Relaxed structures: I41/amd Sn(110) on Pm-3m SmRh(111)

6 cells of Sn(110) on 4 of SmRh(111), with [1-10] along [1-21]; the film is strained by +2.9% and +2.6% in the plane and −1.8% along its normal. The learned potential PET-MAD placed the film on the substrate, for up to three pairs of terminations. DFT then relaxed up to 6 Å on each side of the interface, with the rest of the substrate held and the rest of the film rigid, and the same atoms of each slab alone.

The interface (Rh24Sm24Sn36), relaxed in r2SCAN+rVV10:
84
Lattice="0 8.4952 0 -9.8095 0 0 0 0 35.84" pbc="T T F"
Sm -4.905 0.001 6.994
Sm 0 0.001 6.994
Sm -7.357 4.249 6.994
Sm -2.453 4.249 6.994
Rh -4.908 2.829 7.997
Rh -0.004 2.829 7.997
Rh -7.361 7.077 7.997
Rh -2.456 7.077 7.997
Sm -7.357 1.415 8.883
Sm -2.452 1.415 8.883
Sm -4.904 5.662 8.883
Sm 0 5.662 8.883
Rh -7.358 4.246 9.759
Rh -2.453 4.246 9.759
Rh -4.906 8.493 9.759
Rh -0.001 8.493 9.759
Sm -4.904 2.831 10.81
Sm 0.001 2.831 10.81
Sm -7.356 7.078 10.81
Sm -2.452 7.078 10.81
Rh -7.357 1.416 11.724
Rh -2.452 1.416 11.724
Rh -4.905 5.663 11.724
Rh 0 5.663 11.724
Sm -4.906 0.013 12.79
Sm -7.382 4.242 12.787
Sm -2.451 4.257 12.795
Sm -9.782 8.494 12.791
Rh -4.868 2.831 13.786
Rh -2.487 7.073 13.784
Rh -9.786 2.843 13.914
Rh -7.376 7.094 13.908
Sm -2.356 1.405 14.745
Sm -5.007 5.666 14.737
Sm -7.37 1.427 14.781
Sm -9.785 5.669 14.78
Rh -2.31 4.209 15.734
Rh -5.027 8.468 15.737
Rh -0.003 0.015 15.848
Rh -7.348 4.275 15.847
Sm -4.698 2.867 16.697
Sm -2.635 7.077 16.692
Sm -9.715 2.824 17.097
Sm -7.462 7.102 17.105
Rh -6.954 1.553 17.546
Rh -0.361 5.77 17.544
Rh -2.384 1.388 17.655
Rh -4.993 5.659 17.672
Sn -4.833 0.136 18.482
Sn -2.505 4.392 18.498
Sn -6.91 4.069 18.608
Sn -0.467 8.284 18.627
Sn -7.971 1.055 19.906
Sn -9.237 5.238 19.95
Sn -3.039 1.999 20.25
Sn -4.46 6.235 20.266
Sn -1.694 7.025 21.182
Sn -0.29 2.678 21.283
Sn -5.815 2.905 21.264
Sn -7.257 7.078 21.383
Sn -9.21 0.41 23.165
Sn -5.767 0.51 23.191
Sn -2.756 0.466 23.155
Sn -7.525 4.662 23.199
Sn -4.205 4.683 23.181
Sn -1.137 4.772 23.213
Sn -8.482 2.605 25.203
Sn -5.212 2.605 25.203
Sn -1.942 2.605 25.203
Sn -6.847 6.853 25.203
Sn -3.577 6.853 25.203
Sn -0.307 6.853 25.203
Sn -7.657 0.483 27.292
Sn -4.387 0.483 27.292
Sn -1.117 0.483 27.292
Sn -9.292 4.731 27.292
Sn -6.022 4.731 27.292
Sn -2.752 4.731 27.292
Sn -6.817 2.597 29.217
Sn -3.548 2.597 29.217
Sn -0.278 2.597 29.217
Sn -8.452 6.844 29.217
Sn -5.183 6.844 29.217
Sn -1.913 6.844 29.217

The strained slab of I41/amd Sn(110) alone (Sn36), relaxed in r2SCAN+rVV10:
36
Lattice="0 8.4952 0 -9.8095 0 0 0 0 23.04" pbc="T T F"
Sn -8.214 4.2 6.516
Sn -4.945 4.199 6.515
Sn -1.674 4.199 6.515
Sn -6.579 8.445 6.517
Sn -3.308 8.445 6.517
Sn -0.039 8.445 6.517
Sn -6.576 2.282 8.382
Sn -3.306 2.282 8.382
Sn -0.036 2.282 8.383
Sn -8.209 6.529 8.384
Sn -4.94 6.528 8.383
Sn -1.67 6.528 8.383
Sn -8.378 0.237 10.503
Sn -5.108 0.238 10.502
Sn -1.839 0.238 10.502
Sn -6.743 4.484 10.503
Sn -3.474 4.484 10.502
Sn -0.204 4.484 10.503
Sn -8.143 2.558 12.496
Sn -4.874 2.558 12.496
Sn -1.604 2.558 12.496
Sn -9.778 6.806 12.496
Sn -6.509 6.806 12.496
Sn -3.239 6.806 12.496
Sn -7.319 0.437 14.585
Sn -4.049 0.437 14.585
Sn -0.779 0.437 14.585
Sn -8.954 4.684 14.585
Sn -5.684 4.684 14.585
Sn -2.414 4.684 14.585
Sn -9.749 2.55 16.51
Sn -6.479 2.55 16.51
Sn -3.21 2.55 16.51
Sn -8.114 6.798 16.51
Sn -4.845 6.798 16.51
Sn -1.575 6.798 16.51

The interface (Rh24Sm24Sn36), relaxed in r2SCAN+rVV10:
84
Lattice="0 8.4952 0 -9.8095 0 0 0 0 35.84" pbc="T T F"
Rh -4.908 2.824 7.016
Rh -0.003 2.824 7.016
Rh -7.36 7.072 7.016
Rh -2.456 7.072 7.016
Sm -7.359 1.412 7.492
Sm -2.454 1.412 7.492
Sm -4.906 5.66 7.492
Sm -0.002 5.66 7.492
Rh -4.904 0.001 8.522
Rh 0.001 0.001 8.522
Rh -7.356 4.249 8.522
Rh -2.451 4.249 8.522
Sm -4.906 2.83 9.554
Sm -0.001 2.83 9.554
Sm -7.358 7.078 9.554
Sm -2.453 7.078 9.554
Rh -7.36 1.415 10.457
Rh -2.455 1.415 10.457
Rh -4.908 5.663 10.457
Rh -0.003 5.663 10.457
Sm -4.905 0 11.403
Sm 0 0 11.403
Sm -7.357 4.248 11.403
Sm -2.452 4.248 11.403
Rh -7.351 7.049 12.456
Rh -2.452 7.147 12.548
Rh -4.876 2.825 12.569
Rh -0.011 2.818 12.594
Sm -7.35 1.456 13.421
Sm -4.834 5.63 13.408
Sm -0.071 5.611 13.421
Sm -2.433 1.457 13.517
Rh -4.903 0.023 14.442
Rh -7.353 4.179 14.448
Rh -9.804 8.485 14.434
Rh -2.422 4.269 14.628
Sm -7.359 6.967 15.201
Sm -2.481 7.111 15.463
Sm -0.06 2.822 15.614
Sm -4.794 2.88 15.551
Rh -7.439 1.435 16.28
Rh -9.671 5.561 16.387
Rh -4.941 5.676 16.393
Rh -2.593 1.295 16.69
Sm -5.344 8.416 17.347
Sm -9.57 8.255 17.35
Sm -7.216 4.264 17.453
Sm -2.316 4.703 17.87
Sn -2.588 7.813 18.707
Sn -4.207 2.325 18.895
Sn -1.055 2.052 18.958
Sn -7.603 1.638 19.055
Sn -9.318 5.799 19.195
Sn -5.119 5.904 19.172
Sn -5.24 0.105 20.811
Sn -7.161 4.189 20.789
Sn -8.769 8.237 20.997
Sn -3.755 4.243 21.147
Sn -0.82 4.152 21.157
Sn -1.965 0.11 21.385
Sn -9.348 2.147 23.044
Sn -6.208 2.164 23.012
Sn -7.578 6.333 23.037
Sn -4.429 6.434 23.07
Sn -2.983 2.147 23.207
Sn -1.085 6.313 23.188
Sn -7.035 0.048 25.095
Sn -3.765 0.048 25.095
Sn -0.495 0.048 25.095
Sn -8.67 4.296 25.095
Sn -5.4 4.296 25.095
Sn -2.13 4.296 25.095
Sn -7.845 2.174 27.184
Sn -4.576 2.174 27.184
Sn -1.306 2.174 27.184
Sn -9.48 6.422 27.184
Sn -6.21 6.422 27.184
Sn -2.941 6.422 27.184
Sn -8.64 0.04 29.108
Sn -5.371 0.04 29.108
Sn -2.101 0.04 29.108
Sn -7.006 4.287 29.108
Sn -3.736 4.287 29.108
Sn -0.466 4.287 29.108
